Relaxed surfaces of MnGa4 (Im-3m)

Miller indices refer to the conventional cell with roughly a = 5.5 Å. A slab's termination, or an adsorbate's site, needn't be the most stable one. Unless it was free, the lattice is the bulk crystal's, which may come from another functional.

A (110) slab (16 Ga and 4 Mn atoms, net moment 0.4 μB), relaxed in RPBE:
20
Lattice="5.6646 0 0 0 8.0109 0 0 0 22.2909" pbc="T T F"
Ga 1.248 4.005 7.198
Ga 4.417 4.005 7.198
Mn 2.832 4.005 8.934
Ga 1.439 1.844 9
Ga 4.225 1.844 9
Ga 1.439 6.167 9
Ga 4.225 6.167 9
Mn 0 0 9.449
Ga 1.417 4.005 10.949
Ga 4.247 4.005 10.949
Ga 1.417 0 11.342
Ga 4.247 0 11.342
Mn 0 4.005 12.842
Ga 1.439 2.161 13.291
Ga 4.225 2.161 13.291
Ga 1.439 5.85 13.291
Ga 4.225 5.85 13.291
Mn 2.832 0 13.357
Ga 1.248 0 15.093
Ga 4.417 0 15.093

A (110) slab with H added as an adsorbate (16 Ga, 1 H and 4 Mn atoms, net moment 0.3 μB), relaxed in RPBE with the first 12 atoms held:
21
Lattice="5.6646 0 0 0 8.0109 0 0 0 22.2909" pbc="T T F"
Ga 1.248 4.005 5.948
Ga 4.417 4.005 5.948
Mn 2.832 4.005 7.684
Ga 1.439 1.844 7.75
Ga 4.225 1.844 7.75
Ga 1.439 6.167 7.75
Ga 4.225 6.167 7.75
Mn 0 0 8.199
Ga 1.417 4.005 9.699
Ga 4.247 4.005 9.699
Ga 1.417 0 10.092
Ga 4.247 0 10.092
Mn 0.036 4.005 11.62
Ga 1.388 2.108 11.969
Ga 4.193 2.198 12.04
Ga 4.193 5.813 12.04
Ga 1.388 5.903 11.969
Mn 2.809 0 12.12
H 0.832 4.005 13.035
Ga 4.445 0 13.799
Ga 1.26 0 13.873

A (110) slab with OH added as an adsorbate (16 Ga, 1 H, 4 Mn and 1 O atoms, net moment 1.3 μB), relaxed in RPBE with the first 12 atoms held:
22
Lattice="5.6646 0 0 0 8.0109 0 0 0 22.2909" pbc="T T F"
Ga 1.248 4.005 5.948
Ga 4.417 4.005 5.948
Mn 2.832 4.005 7.684
Ga 1.439 1.844 7.75
Ga 4.225 1.844 7.75
Ga 1.439 6.167 7.75
Ga 4.225 6.167 7.75
Mn 0 0 8.199
Ga 1.417 4.005 9.699
Ga 4.247 4.005 9.699
Ga 1.417 0 10.092
Ga 4.247 0 10.092
Mn 0 4.005 11.62
Ga 1.444 2.093 12.027
Ga 4.22 2.094 12.027
Ga 1.444 5.918 12.027
Ga 4.22 5.917 12.027
Mn 2.832 0 12.056
Ga 1.32 0 14.011
Ga 4.352 0 14.003
O 2.834 0 15.406
H 2.83 0 16.378

A (110) slab with OH added as an adsorbate (16 Ga, 1 H, 4 Mn and 1 O atoms, net moment 1.3 μB), relaxed in RPBE with the first 12 atoms held:
22
Lattice="5.6646 0 0 0 8.0109 0 0 0 22.2909" pbc="T T F"
Ga 1.248 4.005 5.948
Ga 4.417 4.005 5.948
Mn 2.832 4.005 7.684
Ga 1.439 1.844 7.75
Ga 4.225 1.844 7.75
Ga 1.439 6.167 7.75
Ga 4.225 6.167 7.75
Mn 0 0 8.199
Ga 1.417 4.005 9.699
Ga 4.247 4.005 9.699
Ga 1.417 0 10.092
Ga 4.247 0 10.092
Mn 5.661 4.005 11.616
Ga 1.412 2.07 12.035
Ga 4.175 2.142 11.999
Ga 1.412 5.941 12.033
Ga 4.178 5.87 12.002
Mn 2.843 0 12.071
Ga 4.588 0.003 13.743
Ga 1.492 8.005 14.138
O 2.196 7.982 15.85
H 1.51 7.995 16.538
